Relaxed structures: RuAl(110) on Al2O3(100) (β-gallia structure)

The metal film is strained to fit the substrate, and the learned potential PET-MAD placed it. DFT then relaxed the substrate's upper half and the film's two nearest planes, with the rest of the film rigid.

The substrate's slab alone (24 Al and 36 O atoms), relaxed in r2SCAN+rVV10:
60
Lattice="0 5.6114 0 -8.7145 0 0 0 0 29.4522" pbc="T T F"
O -5.81 0.238 5.529
O -2.905 0.238 5.529
O 0 0.238 5.529
O -5.81 2.686 5.5
O -2.905 2.686 5.5
O 0 2.686 5.5
Al -7.262 1.467 5.748
Al -4.357 1.467 5.748
Al -1.452 1.467 5.748
Al -5.81 4.261 6.349
Al -2.905 4.261 6.349
Al 0 4.261 6.349
O -7.262 4.24 7.364
O -4.357 4.24 7.364
O -1.453 4.24 7.364
O -7.262 1.496 7.562
O -4.357 1.496 7.562
O -1.453 1.496 7.562
Al -5.81 1.459 8.522
Al -2.905 1.459 8.522
Al 0 1.459 8.522
Al -7.262 4.338 9.262
Al -4.357 4.338 9.262
Al -1.452 4.338 9.262
O -5.81 5.516 9.298
O -2.905 5.516 9.298
O 0 5.516 9.298
O -5.81 2.982 9.437
O -2.905 2.982 9.437
O 0 2.982 9.437
O -7.262 4.164 11.191
O -4.357 4.164 11.191
O -1.453 4.164 11.191
O -7.262 1.654 11.305
O -4.358 1.654 11.305
O -1.453 1.654 11.305
Al -5.81 2.824 11.384
Al -2.905 2.824 11.384
Al -0.001 2.824 11.384
Al -7.262 0.095 12.082
Al -4.357 0.095 12.082
Al -1.452 0.095 12.082
O -5.809 0.058 13.048
O -2.904 0.058 13.048
O 0 0.058 13.048
O -5.81 2.916 13.268
O -2.905 2.916 13.268
O -0.001 2.916 13.268
Al -7.263 2.897 14.28
Al -4.358 2.897 14.28
Al -1.453 2.897 14.28
Al -5.81 0.082 14.865
Al -2.905 0.082 14.865
Al 0 0.082 14.865
O -7.262 1.308 15.093
O -4.357 1.308 15.093
O -1.452 1.308 15.093
O -7.262 4.475 15.118
O -4.357 4.475 15.118
O -1.452 4.475 15.118

The strained film alone (16 Al and 16 Ru atoms), relaxed in r2SCAN+rVV10:
32
Lattice="0 5.6114 0 -8.7145 0 0 0 0 29.4522" pbc="T T F"
Al -4.528 2.172 17.284
Al -0.171 2.172 17.284
Al -4.528 4.978 17.284
Al -0.171 4.978 17.284
Ru -6.707 0.769 17.352
Ru -2.35 0.769 17.352
Ru -6.707 3.575 17.352
Ru -2.35 3.575 17.352
Ru -4.529 0.769 19.444
Ru -0.172 0.769 19.444
Ru -4.529 3.575 19.444
Ru -0.172 3.575 19.444
Al -6.707 2.172 19.468
Al -2.35 2.172 19.468
Al -6.707 4.977 19.468
Al -2.35 4.977 19.468
Ru -6.708 0.769 21.568
Ru -2.351 0.769 21.568
Al -4.53 2.171 21.568
Al -0.172 2.171 21.568
Ru -6.708 3.574 21.568
Ru -2.351 3.574 21.568
Al -4.53 4.977 21.568
Al -0.172 4.977 21.568
Ru -4.53 0.769 23.673
Ru -0.172 0.769 23.673
Al -6.708 2.171 23.673
Al -2.351 2.171 23.673
Ru -4.53 3.574 23.673
Ru -0.172 3.574 23.673
Al -6.708 4.977 23.673
Al -2.351 4.977 23.673
